Relaxed surfaces of La4Pt3Ga (Pmm2)

Miller indices refer to the conventional cell with roughly a = 4.0 Å, b = 4.5 Å, c = 11.4 Å. A slab's termination, or an adsorbate's site, needn't be the most stable one. Unless it was free, the lattice is the bulk crystal's, which may come from another functional.

A (001) slab (1 Ga, 4 La and 3 Pt atoms), relaxed in RPBE with the first 4 atoms held:
8
Lattice="4.06 0 0 0 4.6231 0 0 0 24.4564" pbc="T T F"
La 0 0 6.696
Ga 2.03 2.312 7.331
Pt 2.03 0 9.059
La 0 2.312 9.838
La 2.03 0 12.413
Pt 0 2.312 12.911
Pt 0 0 14.862
La 2.03 2.312 15.367

A (001) slab (1 Ga, 4 La and 3 Pt atoms), relaxed in RPBE with the first 4 atoms held:
8
Lattice="4.06 0 0 0 4.6231 0 0 0 24.4564" pbc="T T F"
La 2.03 2.312 6.622
Pt 0 0 7.125
Pt 0 2.312 9.083
La 2.03 0 9.572
La 0 2.312 12.141
Pt 2.03 0 13.025
Ga 2.03 2.312 14.654
La 0 0 15.322

A (001) slab with CO added as an adsorbate (1 C, 2 Ga, 8 La, 1 O and 6 Pt atoms), relaxed in RPBE with the first 8 atoms held:
18
Lattice="4.06 4.6231 0 -4.06 4.6231 0 0 0 24.4564" pbc="T T F"
La 0 0 6.696
La 0 4.623 6.696
Ga -2.03 2.312 7.331
Ga 2.03 2.312 7.331
Pt -2.03 4.623 9.059
Pt 2.03 4.623 9.059
La 0 2.312 9.838
La 0 6.935 9.838
La -2.077 4.621 12.408
La 2.006 4.638 12.379
Pt -0.025 2.372 12.933
Pt -0.026 6.861 12.925
Pt 3.98 4.611 14.724
Pt -0.119 4.653 14.894
La 1.963 2.338 15.41
La 1.942 6.913 15.482
C 0.052 3.748 16.685
O -0.882 3.441 17.448

A (001) slab with CO added as an adsorbate (1 C, 2 Ga, 8 La, 1 O and 6 Pt atoms), relaxed in RPBE with the first 8 atoms held:
18
Lattice="4.06 4.6231 0 -4.06 4.6231 0 0 0 24.4564" pbc="T T F"
La 0 0 6.696
La 0 4.623 6.696
Ga -2.03 2.312 7.331
Ga 2.03 2.312 7.331
Pt -2.03 4.623 9.059
Pt 2.03 4.623 9.059
La 0 2.312 9.838
La 0 6.935 9.838
La -2.028 4.623 12.382
La 2.015 4.623 12.387
Pt -0.006 2.198 12.998
Pt -0.006 7.048 12.997
Pt -0.011 4.623 14.785
Pt 4.035 4.623 15.144
La 2.017 2.303 15.348
La 2.017 6.943 15.349
C 4.033 4.621 17.031
O 4.008 4.617 18.217

A (001) slab (2 Ga, 8 La and 6 Pt atoms), relaxed in RPBE with the first 8 atoms held:
16
Lattice="4.06 4.6231 0 -4.06 4.6231 0 0 0 24.4564" pbc="T T F"
La -2.03 2.312 6.622
La 2.03 2.312 6.622
Pt 0 0 7.125
Pt 0 4.623 7.125
Pt 0 2.312 9.083
Pt 0 6.935 9.083
La -2.03 4.623 9.572
La 2.03 4.623 9.572
La -0.004 2.306 12.152
La -0.003 6.936 12.16
Pt -2.032 4.621 13.048
Pt 2.027 4.623 13.049
Ga -2.025 2.308 14.672
Ga 2.002 2.307 14.671
La -0.011 4.629 15.341
La 4.048 4.614 15.343
